Relaxed point defects in Cu2GaAlTe4 (I-4)

Each is one defect in a periodic cell, named by the atoms that it adds and removes. Nearby atoms may have rearranged, and its site needn't be the most stable one. Unless it was free, the lattice is the bulk crystal's, which may come from another functional.

One interstitial Au atom (Al6AuCu12Ga6Te24, charge -1), relaxed in r2SCAN+rVV10:
49
Lattice="9.0138 3.0046 5.9779 3.0046 9.0138 -5.9779 -3.0046 9.0138 5.9779" pbc="T T T"
Cu 3.017 12.019 -3.002
Cu 2.962 6.178 -2.937
Al 6.037 9.024 -2.937
Te 4.511 7.474 -1.467
Te 1.532 10.599 -1.476
Te 4.553 13.439 -1.524
Te 7.611 10.471 -1.436
Te 1.505 4.583 -1.341
Cu 6.063 11.959 -0.06
Ga 3.056 15.053 -0.074
Cu -0.004 6.084 0.036
Ga 3.014 9.033 0.03
Ga 2.984 2.995 0.103
Te 7.444 13.503 1.447
Te 1.44 1.45 1.535
Te 7.094 7.427 1.513
Te 1.473 7.527 1.532
Te 4.561 10.564 1.497
Te 10.572 10.723 1.45
Te 1.559 13.594 1.497
Te 4.539 16.542 1.488
Te 4.601 4.438 1.56
Cu 5.983 14.986 2.888
Al 3.053 6.006 2.991
Cu -0.004 8.991 3.005
Cu 5.885 9.035 3.039
Al 3 12.024 3.015
Al 9.022 12.084 2.992
Te 7.536 16.433 4.29
Te 7.593 4.524 4.403
Te -1.53 7.546 4.445
Te 7.531 10.434 4.419
Te 1.458 10.488 4.482
Te 4.524 13.571 4.464
Te 4.456 7.573 4.56
Cu -2.962 9.1 5.895
Ga 6.002 11.939 5.935
Cu 2.89 14.884 5.913
Cu 9.02 14.992 5.935
Ga 6.05 5.981 5.956
Cu 2.937 9.047 5.988
Ga 6.015 17.784 6.186
Te 7.614 7.508 7.438
Te 4.424 10.508 7.449
Te 7.538 13.383 7.439
Au 7.667 16.524 7.549
Al 6.022 15.195 8.804
Al 6.013 8.988 8.876
Cu 3.061 11.98 9.051

One interstitial Au atom (Al6AuCu12Ga6Te24, charge -3), loosely relaxed in r2SCAN+rVV10:
49
Lattice="9.0138 3.0046 5.9779 3.0046 9.0138 -5.9779 -3.0046 9.0138 5.9779" pbc="T T T"
Cu 3.011 6.022 -2.988
Al 5.989 9.165 -2.954
Cu 2.879 11.998 -2.96
Te 1.335 10.446 -1.633
Te 4.53 7.515 -1.513
Te 7.627 10.495 -1.487
Te 4.487 13.415 -1.515
Te 1.465 4.699 -1.399
Ga 2.934 9.06 -0.107
Cu 6.111 11.963 -0.009
Ga 2.986 15.007 -0.011
Ga 2.937 3.117 0.122
Au 7.76 9.87 1.327
Te 11.115 10.851 1.428
Te 1.382 1.563 1.468
Te 4.531 4.603 1.515
Te 1.425 7.599 1.491
Te 4.453 10.566 1.452
Te 1.398 13.483 1.464
Te 7.424 13.63 1.461
Te 6.907 7.21 1.612
Te 4.454 16.537 1.555
Al 8.896 11.675 2.571
Al 9.012 6.344 2.819
Cu 0.026 9.17 2.944
Al 2.937 6.072 3.018
Al 2.97 12.052 3.009
Cu 6.036 15.112 3.015
Cu 5.936 3.167 3.089
Cu 5.807 9.076 3.076
Te -1.415 7.547 4.329
Te 7.589 4.61 4.402
Te 7.403 10.514 4.533
Te 1.446 10.563 4.549
Te 4.559 13.534 4.452
Te 4.336 7.631 4.602
Te 7.454 16.567 4.57
Cu -2.755 9.216 5.641
Cu 2.885 14.86 5.748
Cu 9.015 14.984 5.847
Ga 6.007 6.05 5.947
Cu 8.926 9.113 6.032
Cu 2.865 9.083 6.098
Ga 5.994 11.977 6.139
Ga 6.901 17.419 7.26
Te 7.516 7.569 7.49
Te 7.531 13.64 7.488
Te 4.309 10.586 7.597
Al 5.898 8.998 9.004

One interstitial Au atom (Al6AuCu12Ga6Te24, charge -2, atomic moments summing to 0.6 μB), loosely relaxed in r2SCAN+rVV10:
49
Lattice="9.0138 3.0046 5.9779 3.0046 9.0138 -5.9779 -3.0046 9.0138 5.9779" pbc="T T T"
Cu 2.962 6.035 -3.025
Cu 2.915 12.044 -2.969
Al 5.994 9.151 -2.938
Te 1.376 10.547 -1.568
Te 4.474 7.515 -1.542
Te 7.607 10.498 -1.469
Te 4.496 13.46 -1.511
Te 1.452 4.669 -1.422
Ga 2.938 9.065 -0.076
Cu 6.101 11.973 -0.034
Ga 2.99 15.048 -0.031
Ga 2.921 3.086 0.089
Au 8.004 9.914 1.363
Te 4.469 10.583 1.445
Te 10.823 10.767 1.441
Te 1.374 1.548 1.502
Te 4.515 4.576 1.512
Te 1.424 7.592 1.498
Te 1.426 13.531 1.463
Te 7.395 13.621 1.453
Te 4.465 16.569 1.52
Te 7.084 7.293 1.552
Al 8.901 11.909 2.808
Al 8.994 6.194 2.91
Al 2.96 6.08 3.013
Cu -0.001 9.105 2.973
Cu 5.936 9.118 2.976
Al 2.956 12.046 3.002
Cu 5.959 15.077 2.969
Cu 5.918 3.118 3.065
Te 7.528 4.557 4.442
Te -1.492 7.581 4.394
Te 4.41 7.67 4.528
Te 1.433 10.542 4.528
Te 7.433 10.525 4.531
Te 4.498 13.574 4.459
Te 7.449 16.532 4.459
Cu -2.875 9.166 5.788
Cu 2.847 14.93 5.807
Cu 8.972 15.046 5.906
Ga 5.99 6.076 5.952
Cu 2.903 9.073 6.039
Cu 8.96 9.109 6.02
Ga 5.948 12.013 6.088
Ga 7.075 17.065 7.183
Te 7.535 7.58 7.472
Te 7.535 13.58 7.486
Te 4.321 10.575 7.561
Al 5.923 9.019 8.977

One interstitial Au atom (Al12AuCu24Ga12Te48, charge +1), relaxed in r2SCAN+rVV10:
97
Lattice="-9.0138 -9.0138 -5.9779 9.0138 -9.0138 -5.9779 6.0092 -6.0092 11.9557" pbc="T T T"
Te 1.447 -16.508 -10.45
Cu 0.003 -15.017 -8.954
Te -1.499 -16.449 -7.464
Te 1.506 -13.584 -7.46
Ga 5.964 -11.955 -6.054
Cu -2.996 -15.015 -5.971
Cu 2.999 -15.046 -5.986
Ga -5.94 -11.974 -6.02
Ga -0.003 -12.013 -5.973
Te 4.426 -19.536 -4.489
Te 1.558 -16.53 -4.48
Te -1.56 -13.518 -4.477
Te 4.402 -13.522 -4.477
Te -4.42 -10.498 -4.474
Te 1.563 -10.507 -4.478
Te 7.543 -10.416 -4.523
Te -1.555 -7.516 -4.49
Te 4.425 -7.499 -4.471
Au 7.462 -13.565 -4.442
Cu 2.983 -18.043 -2.995
Al -0.004 -15.026 -2.989
Cu -3.001 -12.02 -2.991
Cu 2.998 -11.999 -2.979
Cu 8.961 -12.012 -3.003
Al -6.024 -9.026 -3.003
Al -0.005 -9.009 -2.988
Al 5.979 -8.971 -2.955
Cu -3.033 -6.043 -3.023
Cu 2.986 -6.003 -2.967
Al 5.966 -15.076 -2.919
Te -1.523 -4.545 -1.593
Te 1.492 -19.474 -1.497
Te 4.461 -16.627 -1.465
Te 1.505 -13.463 -1.506
Te -4.492 -13.45 -1.484
Te -1.485 -10.597 -1.508
Te 4.49 -10.556 -1.488
Te 10.49 -10.593 -1.509
Te -4.519 -7.466 -1.505
Te 1.473 -7.433 -1.476
Te 4.529 -4.574 -1.509
Te 7.471 -13.483 -1.384
Cu 0.013 -18.021 -0.003
Cu 6.005 -18.039 0.007
Ga 9.061 -15.054 0.05
Ga -2.985 -15.011 0.005
Ga 2.987 -15.018 0.017
Cu 0.01 -12.03 -0.005
Cu 5.967 -11.972 0.042
Ga -3.031 -9.064 -0.043
Ga 2.992 -8.995 0.029
Ga 9.001 -9.016 0.006
Cu -0.031 -6.009 0.028
Te 4.572 -19.536 1.503
Te 1.43 -16.52 1.509
Te 7.441 -16.536 1.498
Te -1.432 -13.51 1.503
Te 4.566 -13.528 1.509
Te 10.59 -13.511 1.514
Te 1.447 -10.533 1.497
Te 7.45 -10.509 1.518
Te -1.475 -7.615 1.546
Te 4.59 -7.515 1.503
Te 1.565 -4.49 1.497
Al 3.012 -18.023 2.979
Al 8.994 -18.043 2.982
Cu 0.001 -15.009 2.994
Cu 6.008 -15.035 2.992
Cu 12.035 -15.017 2.981
Al -3.009 -12.014 2.979
Al 3.012 -12.02 3
Al 9.006 -12.026 3.001
Cu 0.035 -9.059 3.026
Cu 6.009 -9.016 3.008
Al 3.057 -6.03 3.025
Te 10.465 -16.415 4.436
Te -1.498 -16.45 4.483
Te 4.505 -16.467 4.479
Te 1.512 -13.584 4.484
Te 7.499 -13.585 4.481
Te 13.52 -13.571 4.478
Te -1.514 -10.463 4.487
Te 4.501 -10.448 4.488
Te 1.517 -7.577 4.484
Te 7.519 -7.573 4.487
Cu -2.975 -14.974 5.954
Cu 3.016 -15.022 5.971
Cu 9 -15.008 5.985
Ga 0.008 -12.022 5.973
Ga 6.01 -12.008 5.977
Ga 12.011 -12.012 5.985
Cu 3.012 -9.01 5.989
Cu 2.991 -3.01 5.966
Te 1.56 -10.51 7.471
Te 7.594 -10.515 7.463
Te 4.458 -7.502 7.469
Al 6.055 -8.986 8.927

One interstitial Au atom (Al12AuCu24Ga12Te48, atomic moments summing to 0.6 μB), relaxed in r2SCAN+rVV10:
97
Lattice="-9.0138 -9.0138 -5.9779 9.0138 -9.0138 -5.9779 6.0092 -6.0092 11.9557" pbc="T T T"
Te 1.442 -16.508 -10.454
Cu -0.028 -15.017 -8.985
Te -1.512 -16.442 -7.463
Te 1.474 -13.585 -7.497
Cu 2.92 -15.06 -6.005
Cu -3.01 -15.012 -5.972
Ga -5.942 -11.969 -6.025
Ga -0.003 -12.014 -5.982
Ga 6 -12.099 -5.897
Te 4.408 -19.535 -4.49
Te 1.534 -16.536 -4.461
Te -1.569 -13.512 -4.485
Te 4.245 -13.527 -4.474
Te -4.428 -10.476 -4.484
Te 1.544 -10.486 -4.489
Te 7.548 -10.368 -4.502
Te -1.56 -7.507 -4.505
Te 4.414 -7.49 -4.483
Au 7.626 -13.549 -4.398
Al 6.001 -14.95 -3.052
Cu 3.013 -18.008 -2.98
Al -0.017 -15.009 -2.982
Cu -3.014 -12.01 -3.008
Cu 2.927 -11.983 -2.954
Al -6.014 -8.996 -2.993
Al -0.017 -8.999 -2.995
Al 5.975 -8.959 -2.968
Cu -3.038 -6.035 -3.041
Cu 2.988 -5.989 -2.989
Cu 8.984 -11.92 -2.943
Te -1.515 -4.562 -1.618
Te 1.505 -19.454 -1.507
Te 4.527 -16.558 -1.518
Te 1.47 -13.457 -1.469
Te -4.497 -13.445 -1.497
Te -1.499 -10.594 -1.523
Te 4.496 -10.571 -1.504
Te 10.528 -10.56 -1.477
Te -4.519 -7.437 -1.496
Te 1.499 -7.446 -1.5
Te 4.53 -4.564 -1.52
Te 7.49 -13.456 -1.353
Cu 0.014 -18.01 -0.014
Cu 5.991 -18.016 -0.008
Ga -2.999 -14.999 0.008
Ga 3.009 -15.03 -0.011
Cu -0.022 -12.006 0.016
Ga -3.041 -9.072 -0.038
Ga 3.005 -9.009 0.007
Ga 8.989 -9.01 0.011
Cu -0.029 -6.046 -0.023
Ga 9.026 -15.03 0.074
Cu 5.962 -11.97 0.053
Te 4.559 -19.524 1.477
Te 7.443 -16.555 1.515
Te 1.435 -16.511 1.496
Te -1.452 -13.499 1.515
Te 4.559 -13.528 1.508
Te 10.6 -13.522 1.536
Te 1.452 -10.525 1.499
Te 7.442 -10.505 1.523
Te -1.48 -7.651 1.508
Te 4.583 -7.516 1.502
Te 1.577 -4.479 1.488
Al 3.011 -18.017 2.966
Al 9.018 -18.024 3.013
Cu -0.007 -15.012 2.987
Cu 6.016 -15.026 2.985
Cu 12.018 -15.04 3.019
Al -3.022 -11.993 2.985
Al 3.007 -12.022 2.996
Al 9.019 -12.012 2.993
Cu 0.024 -9.054 3.018
Cu 5.999 -9.01 3.013
Al 3.042 -6.024 3.015
Te -1.513 -16.46 4.47
Te 4.504 -16.463 4.467
Te 10.527 -16.485 4.504
Te 1.498 -13.577 4.479
Te 7.52 -13.584 4.47
Te 13.519 -13.565 4.473
Te -1.518 -10.452 4.49
Te 4.495 -10.451 4.489
Te 1.491 -7.552 4.484
Te 7.505 -7.56 4.489
Cu -2.977 -14.967 5.944
Cu 3.014 -15.015 5.955
Cu 9.021 -15.025 5.966
Ga -0.003 -12.011 5.975
Ga 6.024 -12.013 5.965
Ga 12.004 -12.014 5.974
Cu 2.996 -8.998 5.977
Cu 2.992 -3.027 5.979
Te 7.592 -10.501 7.448
Te 1.55 -10.501 7.465
Te 4.443 -7.491 7.463
Al 6.023 -9 8.916

One interstitial Au atom (Al6AuCu12Ga6Te24, charge +1), relaxed in HSE06:
49
Lattice="9.0138 3.0046 5.9779 3.0046 9.0138 -5.9779 -3.0046 9.0138 5.9779" pbc="T T T"
Cu 2.957 6.018 -2.996
Cu 2.997 12.022 -2.981
Te 7.427 10.576 -1.553
Te 4.48 7.458 -1.503
Te 1.494 10.564 -1.488
Te 4.526 13.48 -1.514
Te 1.463 4.497 -1.423
Ga 8.97 9.098 -0.091
Cu -0.008 6.043 0.02
Ga 2.997 9.015 0.013
Cu 6.002 12.032 0.003
Ga 3.06 15.051 -0.034
Te 1.465 1.517 1.502
Te 4.577 4.517 1.501
Te 1.484 7.502 1.508
Te 7.466 7.505 1.489
Te 4.565 10.505 1.486
Te 10.532 10.6 1.453
Te 1.565 13.534 1.503
Te 7.461 13.523 1.5
Te 4.562 16.548 1.485
Al 3.028 6.003 2.992
Cu 0.058 8.99 3.02
Cu 6.019 9.017 2.986
Al 3.047 11.987 3.008
Al 8.988 12.047 3.013
Cu 5.979 15.011 2.96
Al 2.968 17.994 2.959
Al 8.957 5.928 3.065
Te 7.504 16.518 4.406
Te 7.455 4.413 4.517
Te -1.488 7.553 4.475
Te 4.521 7.552 4.469
Te 1.534 10.474 4.488
Te 7.522 10.469 4.474
Te 4.518 13.557 4.473
Cu 3.007 15.017 5.945
Ga 5.996 6.016 5.992
Cu -2.953 9.043 5.955
Cu 3.037 9.016 5.971
Ga 0.058 11.998 6.012
Ga 6.001 12 5.953
Cu 9.008 15.014 5.986
Te 7.573 7.503 7.462
Te 4.483 10.513 7.472
Te 7.542 13.446 7.53
Au 7.464 16.483 7.499
Al 6.061 9.032 8.933
Cu 2.991 11.989 8.948

One interstitial Au atom (Al6AuCu12Ga6Te24, atomic moments summing to 0.6 μB), relaxed in HSE06:
49
Lattice="9.0138 3.0046 5.9779 3.0046 9.0138 -5.9779 -3.0046 9.0138 5.9779" pbc="T T T"
Al 6.022 9.011 -2.972
Cu 3.012 12.02 -2.999
Cu 2.971 6.126 -2.939
Te 4.514 7.492 -1.473
Te 7.534 10.512 -1.482
Te 1.517 10.556 -1.498
Te 4.539 13.47 -1.52
Te 1.474 4.54 -1.377
Ga 3.06 15.051 -0.054
Cu -0.018 6.071 0.036
Ga 3.005 9.025 0.023
Cu 6.034 11.997 -0.025
Ga 3.017 2.992 0.062
Te 1.468 1.476 1.52
Te 4.58 4.475 1.531
Te 1.487 7.518 1.523
Te 7.296 7.471 1.495
Te 4.543 10.541 1.492
Te 10.532 10.636 1.457
Te 7.462 13.522 1.476
Te 1.569 13.57 1.496
Te 4.544 16.553 1.477
Al 8.998 6.062 2.942
Cu 5.97 15.003 2.923
Al 3.036 6 2.986
Cu 0.011 8.997 3.007
Cu 5.943 9.021 3
Al 3.013 12.013 3.005
Al 8.994 12.058 2.997
Te 7.517 10.461 4.442
Te 7.512 16.477 4.365
Te 7.537 4.488 4.461
Te -1.513 7.531 4.457
Te 4.487 7.546 4.503
Te 1.489 10.495 4.477
Te 4.516 13.551 4.464
Cu -2.965 9.054 5.932
Ga 5.993 11.969 5.941
Cu 2.953 14.951 5.938
Cu 9.018 14.987 5.941
Ga 6.023 5.999 5.967
Cu 2.989 9.035 5.967
Ga 6 17.932 6.04
Te 7.572 7.506 7.454
Te 4.459 10.507 7.46
Te 7.519 13.422 7.475
Au 7.633 16.494 7.552
Al 6.023 9.007 8.911
Cu 3.033 11.987 9.008

One interstitial Au atom (Al6AuCu12Ga6Te24, charge -1), loosely relaxed in HSE06:
49
Lattice="9.0138 3.0046 5.9779 3.0046 9.0138 -5.9779 -3.0046 9.0138 5.9779" pbc="T T T"
Cu 3.025 12.024 -3.004
Cu 2.966 6.204 -2.918
Al 6.048 9.034 -2.938
Te 4.533 7.508 -1.459
Te 1.533 10.57 -1.495
Te 4.553 13.469 -1.517
Te 1.486 4.555 -1.359
Te 7.614 10.449 -1.428
Cu 6.063 11.961 -0.052
Ga 3.036 15.046 -0.068
Cu 0 6.084 0.038
Ga 3.011 9.034 0.026
Ga 2.986 3.006 0.093
Te 10.539 10.703 1.447
Te 1.467 1.454 1.531
Te 7.109 7.429 1.514
Te 1.503 7.527 1.54
Te 4.53 10.564 1.5
Te 7.472 13.51 1.454
Te 1.551 13.592 1.509
Te 4.511 16.542 1.478
Te 4.59 4.437 1.569
Al 9.015 6.185 2.815
Cu 5.981 14.998 2.884
Al 3.054 5.999 2.989
Cu -0.009 8.992 3.006
Cu 5.879 9.036 3.04
Al 2.991 12.028 3.011
Al 9.02 12.075 2.986
Te 7.532 16.452 4.304
Te 7.604 4.552 4.406
Te -1.541 7.521 4.44
Te 7.534 10.454 4.418
Te 4.452 7.544 4.548
Te 1.464 10.506 4.481
Te 4.527 13.548 4.45
Ga 6.047 5.981 5.947
Ga 6.008 11.948 5.932
Cu 2.898 14.881 5.911
Cu 9.023 14.976 5.922
Cu 2.947 9.046 5.988
Ga 6.015 17.773 6.189
Te 7.593 7.502 7.432
Te 7.511 13.398 7.449
Te 4.458 10.507 7.453
Au 7.685 16.525 7.559
Al 6.009 8.974 8.878
Cu 3.072 11.978 9.063
Cu 6.045 12.098 11.879

One interstitial Au atom (Al6AuCu12Ga6Te24, charge -2, atomic moments summing to 0.6 μB), relaxed in HSE06:
49
Lattice="9.0138 3.0046 5.9779 3.0046 9.0138 -5.9779 -3.0046 9.0138 5.9779" pbc="T T T"
Cu 2.965 6.045 -3.009
Cu 2.907 12.04 -2.972
Al 5.999 9.165 -2.934
Te 1.371 10.512 -1.581
Te 4.481 7.556 -1.535
Te 7.607 10.473 -1.462
Te 4.487 13.489 -1.514
Te 1.445 4.639 -1.425
Ga 2.933 9.074 -0.07
Cu 6.095 11.981 -0.047
Ga 2.991 15.047 -0.018
Ga 2.927 3.087 0.088
Au 8 9.913 1.345
Te 4.451 10.589 1.443
Te 10.804 10.766 1.444
Te 1.388 1.545 1.497
Te 4.503 4.585 1.516
Te 1.451 7.588 1.509
Te 1.433 13.531 1.472
Te 7.427 13.605 1.458
Te 4.445 16.581 1.525
Te 7.107 7.307 1.553
Al 8.901 11.896 2.807
Al 8.983 6.195 2.915
Al 2.962 6.075 3.015
Cu -0.008 9.109 2.969
Cu 5.922 9.119 2.979
Al 2.958 12.047 2.998
Cu 5.965 15.075 2.962
Cu 5.91 3.114 3.073
Te 7.518 4.58 4.448
Te -1.486 7.551 4.396
Te 4.411 7.636 4.522
Te 7.431 10.541 4.525
Te 1.439 10.563 4.525
Te 4.501 13.55 4.459
Te 7.459 16.547 4.451
Cu -2.882 9.165 5.777
Cu 2.851 14.938 5.805
Cu 8.978 15.034 5.897
Ga 5.984 6.073 5.958
Cu 2.917 9.077 6.039
Cu 8.962 9.111 6.02
Ga 5.949 12.012 6.089
Ga 7.087 17.065 7.175
Te 7.513 7.577 7.465
Te 7.501 13.591 7.488
Te 4.351 10.576 7.574
Al 5.931 9.011 8.976

One interstitial Au atom (Al6AuCu12Ga6Te24, charge -3), relaxed in HSE06:
49
Lattice="9.0138 3.0046 5.9779 3.0046 9.0138 -5.9779 -3.0046 9.0138 5.9779" pbc="T T T"
Cu 3.048 6.037 -2.954
Al 5.992 9.178 -2.953
Cu 2.86 11.981 -2.956
Te 1.318 10.395 -1.65
Te 4.542 7.568 -1.489
Te 7.627 10.465 -1.483
Te 4.47 13.447 -1.523
Te 1.458 4.68 -1.417
Ga 2.928 9.085 -0.099
Cu 6.109 11.982 -0.04
Ga 2.984 15.012 -0.007
Ga 2.923 3.119 0.109
Au 7.728 9.824 1.325
Te 11.144 10.853 1.444
Te 1.391 1.552 1.465
Te 4.504 4.604 1.514
Te 1.456 7.604 1.502
Te 4.452 10.578 1.451
Te 1.413 13.486 1.469
Te 7.471 13.601 1.468
Te 6.887 7.205 1.634
Te 4.431 16.541 1.559
Al 8.902 11.622 2.543
Al 9.002 6.366 2.799
Cu 0.02 9.171 2.945
Al 2.939 6.068 3.019
Al 2.978 12.056 3.004
Cu 6.056 15.109 3.003
Cu 5.919 3.168 3.107
Cu 5.774 9.073 3.12
Te -1.415 7.518 4.33
Te 7.588 4.647 4.389
Te 4.562 13.523 4.446
Te 7.396 10.542 4.534
Te 1.45 10.59 4.544
Te 4.325 7.591 4.621
Te 7.474 16.579 4.561
Cu -2.763 9.221 5.616
Cu 2.878 14.856 5.743
Cu 9.021 14.966 5.844
Ga 6.017 6.038 5.951
Cu 8.934 9.127 6.027
Cu 2.872 9.1 6.108
Ga 5.983 11.985 6.139
Ga 6.93 17.433 7.24
Te 7.503 7.569 7.479
Te 7.495 13.647 7.492
Te 4.335 10.592 7.619
Al 5.91 8.99 8.997
